Relaxed point defects in ZrTa5C6 (C2/m)

Each is one defect in a periodic cell, named by the atoms that it adds and removes. Nearby atoms may have rearranged, and its site needn't be the most stable one. Unless it was free, the lattice is the bulk crystal's, which may come from another functional.

One C vacancy (C35Ta30Zr6), relaxed in r2SCAN:
71
Lattice="3.6807 0 -10.3844 10.1026 -4.7716 -5.1842 -20.2051 0 10.3685" pbc="T T T"
Ta 3.696 -3.161 -10.39
Ta 6.424 -1.593 -10.37
C 1.864 -3.151 -9.059
C 7.368 -3.156 -9.056
C 4.605 -1.615 -9.051
C 1.81 0 -9.076
Ta -0.007 -3.196 -7.786
Ta 5.488 -3.165 -7.769
Ta 2.718 -1.64 -7.832
Ta 0.019 0 -7.803
C -1.854 -3.152 -6.518
C 3.663 -3.144 -6.515
C 0.905 -1.614 -6.528
C -1.8 0 -6.511
Ta -3.679 -3.178 -5.186
Ta 1.864 -3.152 -5.207
Ta 7.357 -3.185 -5.2
Ta -6.407 -1.61 -5.205
Ta -0.887 -1.593 -5.201
Zr -3.664 0 -5.186
Zr 1.831 0 -5.178
Ta 4.631 -1.656 -5.135
C -5.497 -3.156 -3.867
C 0.018 -3.156 -3.866
C 5.522 -3.15 -3.866
C -8.238 -1.621 -3.875
C -2.734 -1.616 -3.872
C 2.773 -1.619 -3.87
C -5.532 0 -3.885
C -0.007 0 -3.908
Ta -1.859 -3.187 -2.59
Ta 3.656 -3.175 -2.587
Ta -7.385 -3.132 -2.648
Ta -10.109 -1.576 -2.601
Ta -4.614 -1.606 -2.585
Ta 0.927 -1.58 -2.605
Ta -7.327 0 -2.586
Ta -1.822 0 -2.607
C -9.198 -3.157 -1.344
C -3.69 -3.16 -1.32
C 1.822 -3.159 -1.324
C -11.956 -1.619 -1.333
C -6.44 -1.628 -1.331
C -0.927 -1.615 -1.331
C -9.152 0 -1.308
C -3.633 0 -1.332
Ta -10.99 -3.178 -0.017
Ta -5.471 -3.115 0.049
Ta -8.239 -1.62 -0.023
Ta -2.745 -1.587 -0.016
Zr -16.526 0 0.01
Zr -11.031 0 -0.004
Zr -5.518 0 -0.016
C -7.33 -3.152 1.315
C -10.084 -1.615 1.318
C -4.58 -1.622 1.318
C -12.905 0 1.316
C -7.389 0 1.302
Ta -14.655 0 2.546
Ta -9.175 -3.192 2.579
Ta -11.962 -1.585 2.594
Ta -6.446 -1.596 2.597
Ta -9.191 0 2.571
C -11.03 -3.156 3.853
C -13.792 -1.611 3.864
C -8.28 -1.613 3.86
C -10.984 0 3.876
Zr -12.866 0 5.191
C -14.728 0 6.488
Ta -16.536 0 7.738
C -18.337 0 9.06
